Relaxed surfaces of Al11O15N (Cm)

Miller indices refer to the conventional cell with roughly a = 9.7 Å, b = 5.6 Å, c = 9.6 Å, beta = 109.8°. A slab's termination, or an adsorbate's site, needn't be the most stable one. Unless it was free, the lattice is the bulk crystal's, which may come from another functional.

A (001) slab (22 Al, 2 N and 30 O atoms), relaxed in r2SCAN+rVV10 with the first 26 atoms held:
54
Lattice="5.6073 0 0 -2.8037 4.8869 0 0 0 30.6329" pbc="T T F"
Al 0 3.261 11.394
O 2.804 0.123 11.953
O 1.49 2.365 11.978
O 4.117 2.365 11.978
O -2.804 4.886 12.022
Al 2.804 3.286 13.139
Al 1.369 0.79 13.151
Al 4.239 0.79 13.151
O 0 1.61 14.027
O -1.404 4.065 14.014
O 1.404 4.065 14.014
O 2.804 1.628 14.112
Al 0 3.24 14.672
Al 2.804 1.638 15.961
O 1.37 0.806 16.515
O 4.238 0.806 16.515
O 0 3.216 16.46
O 2.804 3.27 16.605
Al 0 1.58 17.438
Al -1.397 4.115 17.482
Al 1.397 4.115 17.482
N 0 4.725 18.628
O 2.804 4.877 18.597
O -1.302 2.439 18.655
O 1.302 2.439 18.655
Al 2.804 1.551 19.166
Al 2.804 4.878 7.236
O -1.34 4.038 7.43
O 1.34 4.038 7.43
O 2.804 1.58 7.575
O 0 1.661 7.561
Al 1.444 2.465 8.427
Al 4.163 2.465 8.427
Al 0 4.864 8.377
N 2.804 3.151 9.622
O 0 3.263 9.573
O 1.478 0.815 9.679
O 4.129 0.815 9.679
Al 2.804 4.833 10.206
Al 2.804 1.656 10.711
Al 0 3.261 19.752
Al 2.804 4.867 20.337
O 0 1.688 20.963
O -1.353 3.989 20.995
O 1.353 3.989 20.995
O 2.804 1.602 21.087
Al 1.405 2.408 22.19
Al 4.202 2.408 22.19
Al 0 4.851 22.183
O 0 3.224 23.001
O 1.441 0.802 23.127
O 4.166 0.802 23.127
O 2.804 3.16 23.159
Al 2.804 4.838 23.399

A (010) slab (44 Al, 4 N and 60 O atoms), relaxed in r2SCAN+rVV10:
108
Lattice="9.5803 0 0 3.3471 9.1829 0 0 0 25.1311" pbc="T T F"
O 12.337 8.222 7.033
O 6.324 3.515 7.129
O 4.218 5.609 7.116
Al 10.42 7.973 7.21
O 2.474 0.426 7.439
O 7.121 0.573 7.429
O 8.605 7.84 7.505
Al 5.547 4.849 7.862
Al 3.224 6.704 7.916
Al 6.328 2.073 7.997
O 2.361 3.534 8.043
Al 8.792 0.422 8.1
O 8.859 4.547 8.094
Al 7.359 9.149 8.099
Al 1.87 1.854 8.184
N 10.958 6.502 8.231
O 9.666 1.893 8.304
Al 10.624 4.674 8.361
Al 8.289 6.204 8.411
O 4.704 1.591 8.468
O 6.529 6.234 8.487
O 7.177 2.074 9.599
O 5.303 4.103 9.609
O 3.994 6.612 9.64
Al 3.989 2.862 9.68
Al 8.812 2.967 9.674
O 6.929 8.574 9.711
O 11.965 8.749 9.665
Al 5.735 7.239 9.805
O 2.47 1.829 9.937
Al 10.548 7.487 9.932
O 10.309 4.135 10.042
O 8.997 6.524 9.969
Al 9.493 0.155 11.149
Al 3.172 0.499 11.127
Al 6.441 1.24 11.062
O 4.689 1.779 11.141
N 9.522 1.955 11.117
O 3.177 3.975 11.115
O 7.994 4.149 11.112
Al 6.26 4.586 11.094
Al 3.305 5.806 11.126
O 9.852 8.674 11.137
Al 1.528 2.929 11.211
Al 9.47 5.343 11.248
O 6.215 6.323 11.223
O 11.199 6.414 11.228
O 4.93 8.606 11.202
O 2.42 1.828 12.476
O 7.236 1.812 12.514
Al 8.668 2.958 12.497
O 10.324 4.085 12.513
Al 4.045 2.875 12.573
O 5.414 4.076 12.556
O 8.91 6.403 12.617
Al 5.718 7.467 12.558
Al 10.342 7.549 12.635
O 7.088 8.667 12.575
O 11.998 8.676 12.619
O 4.093 6.42 12.655
Al 7.796 0.751 13.883
O 4.542 1.731 13.908
O 9.525 1.822 13.903
O 3.256 4.014 13.93
Al 3.201 7.52 13.92
Al 1.632 1.215 14.005
O 8.178 4.083 13.994
Al 11.167 4.746 13.983
Al 4.846 5.09 14.004
O 6.363 6.371 13.991
N 11.195 6.546 14.014
O 4.851 8.566 14.016
O 9.668 8.74 14.019
Al 7.933 9.178 14.037
Al 8.115 5.832 14.069
O 11.982 8.726 15.089
O 7.323 1.932 15.162
Al 8.875 2.896 15.2
O 4.144 6.421 15.194
Al 4.061 2.648 15.326
O 5.255 3.982 15.42
O 2.321 2.021 15.492
O 10.291 4.157 15.466
O 8.851 6.665 15.532
Al 5.662 7.453 15.451
Al 10.486 7.559 15.457
O 6.977 8.694 15.522
O 4.855 1.642 16.644
Al 6.615 1.612 16.721
O 6.377 6.183 16.663
Al 8.95 0.083 16.77
O 11.34 6.484 16.827
N 9.284 1.91 16.9
Al 3.544 6.446 16.947
Al 5.685 4.557 17.032
Al 10.466 5.013 17.031
O 10.532 9.138 17.037
Al 8.002 6.664 17.134
O 4.035 8.125 17.088
Al 1.551 2.113 17.215
Al 3.874 0.258 17.269
O 6.931 3.248 17.626
O 4.148 5.017 17.692
O 8.795 5.164 17.702
Al 8.746 3.381 17.921
O 2.544 1.018 18.016
O 7.998 8.106 18.002
O 10.663 3.631 18.098

A (110) slab (33 Al, 3 N and 45 O atoms), relaxed in r2SCAN+rVV10 with the first 27 atoms held:
81
Lattice="5.6341 0 0 2.7883 9.1479 0 0 0 27.1585" pbc="T T F"
O 1.396 3.602 11.746
O 4.224 3.589 11.748
O 5.625 8.243 11.768
O 2.764 8.284 11.867
Al 2.829 0.865 12.084
Al 7.004 6.961 12.34
Al 5.638 2.601 12.356
Al 4.265 6.995 12.396
Al 2.81 4.092 12.659
O 1.31 1.288 13.022
O 4.345 1.26 13.04
O 2.79 5.854 12.967
O 5.652 5.909 12.965
Al 2.83 9.09 13.577
O 2.828 3.154 14.144
N 4.099 7.853 14.092
O 7.102 7.881 14.089
O 5.651 3.25 14.163
Al 5.66 5.069 14.498
Al 1.455 2.146 14.801
Al 4.21 2.157 14.805
Al 2.874 6.563 14.782
Al 5.584 8.23 15.027
O 5.637 0.882 15.263
O 2.843 0.905 15.385
O 4.224 5.465 15.413
O 7.075 5.558 15.412
O 4.281 4.498 6.824
O 1.434 4.308 6.905
O 2.766 9.027 6.966
O 5.547 8.921 7.124
Al 2.923 3.754 7.49
Al 5.55 1.502 7.598
Al 5.677 4.875 7.717
Al 4.148 7.92 7.655
Al 7.022 7.962 7.699
O 3.994 2.166 8.125
O 5.609 6.675 8.14
O 2.79 6.781 8.074
O 1.417 2.002 8.321
Al 2.787 0.813 8.744
O 5.604 3.994 9.309
O 2.814 4.139 9.36
O 4.245 8.713 9.368
N 6.902 8.779 9.352
Al 2.823 5.949 9.669
Al 1.357 3.032 9.99
Al 4.227 3.05 10.021
Al 5.664 7.407 9.996
Al 8.376 9.122 10.308
O 2.795 1.763 10.466
O 5.614 1.78 10.605
O 4.227 6.419 10.611
O 7.035 6.355 10.605
O 1.432 2.747 16.519
O 4.258 2.726 16.526
O 2.795 7.361 16.545
O 5.631 7.404 16.684
Al 2.837 9.12 16.81
Al 2.845 1.768 17.128
Al 4.201 6.09 17.165
Al 7.08 6.1 17.203
Al 5.661 3.223 17.455
O 1.544 0.442 17.729
O 4.181 0.359 17.747
O 5.636 4.973 17.756
O 2.842 5.067 17.789
Al 5.625 8.206 18.452
O 4.177 7.172 18.766
O 2.916 2.414 18.917
O 5.652 2.296 18.979
N 6.829 6.901 19.065
Al 1.408 1.214 19.447
Al 4.289 1.164 19.43
Al 2.942 4.246 19.388
Al 2.744 7.558 19.634
Al 5.877 5.348 19.677
O 2.827 0.222 19.956
O 5.666 0.116 20.108
O 4.312 4.869 20.209
O 1.481 4.326 20.253

A (10-1) slab (33 Al, 3 N and 45 O atoms), relaxed in r2SCAN+rVV10 with the first 29 atoms held:
81
Lattice="5.6073 0 0 0 11.0986 0 0 0 25.775" pbc="T T F"
Al 2.804 2.734 10.923
Al 2.804 8.317 10.888
O 1.313 5.431 11.79
O 4.294 5.431 11.79
O 1.37 10.903 11.835
O 4.238 10.903 11.835
Al 0 3.95 11.858
Al 0 6.839 11.932
O 1.302 8.212 11.907
O 4.305 8.212 11.907
Al 0 9.701 11.922
O 1.4 2.785 11.978
O 4.207 2.785 11.978
Al 2.804 10.865 12.834
Al 2.804 5.38 12.858
Al 1.369 2.542 13.79
Al 4.239 2.542 13.79
O 0 3.92 13.809
N 0 6.896 13.777
O 2.804 9.388 13.78
O 0 9.537 13.822
O 2.804 1.272 13.907
O 0 1.352 13.942
O 2.804 3.903 13.949
O 2.804 6.832 13.918
Al 1.397 8.183 13.953
Al 4.21 8.183 13.953
Al 0 5.458 14.852
Al 0 10.974 14.887
O 1.247 2.606 7.701
O 4.36 2.606 7.701
O 1.555 8.219 7.839
O 4.052 8.219 7.839
O 1.551 0.094 7.871
O 4.056 0.094 7.871
Al 0 1.241 7.97
Al 2.804 1.643 7.999
Al 0 4.024 8.019
O 1.396 5.461 8.034
O 4.212 5.461 8.034
Al 2.804 6.777 7.978
Al 2.804 9.652 8.015
Al 0 8.198 8.765
O 0 1.048 9.747
N 2.804 9.776 9.838
O 2.804 1.33 9.858
O 0 4.216 9.918
Al 1.434 5.421 9.863
Al 4.173 5.421 9.863
O 2.804 6.764 9.889
O 0 9.637 9.938
O 2.804 4.212 10.017
O 0 6.785 9.992
Al 1.405 11.04 9.978
Al 4.203 11.04 9.978
Al 2.804 1.079 15.779
O 1.505 2.598 15.791
O 4.102 2.598 15.791
Al 2.804 3.979 15.836
O 1.396 8.046 15.837
O 4.211 8.046 15.837
O 1.488 5.31 15.883
O 4.119 5.31 15.883
O 1.421 11.022 15.915
O 4.186 11.022 15.915
Al 2.804 6.957 15.978
Al 0 2.513 16.869
Al 0 8.069 16.925
O 2.804 1.16 17.68
Al 1.376 5.373 17.748
Al 4.231 5.373 17.748
O 2.804 6.546 17.737
Al 1.387 10.723 17.704
Al 4.22 10.723 17.704
O 0 4.042 17.827
O 0 9.579 17.837
O 0 1.042 17.942
O 0 6.551 17.92
N 2.804 4.128 17.975
O 2.804 9.956 18.363
Al 2.804 2.536 18.625
